Relaxed crystal structures

Rh2Ta9S6 (P-62m), relaxed in r2SCAN:
{"group": "P-62m", "cell": {"a": 10.438, "c": 3.344}, "sites": [["Rh", "2c", "1/3", "2/3", 0], ["Ta", "3f", 0.4597, 0, 0], ["Ta", "6k", 0.1958, 0.7428, 0.5], ["S", "3f", 0.7069, 0, 0], ["S", "3g", 0.2797, 0, 0.5]]}
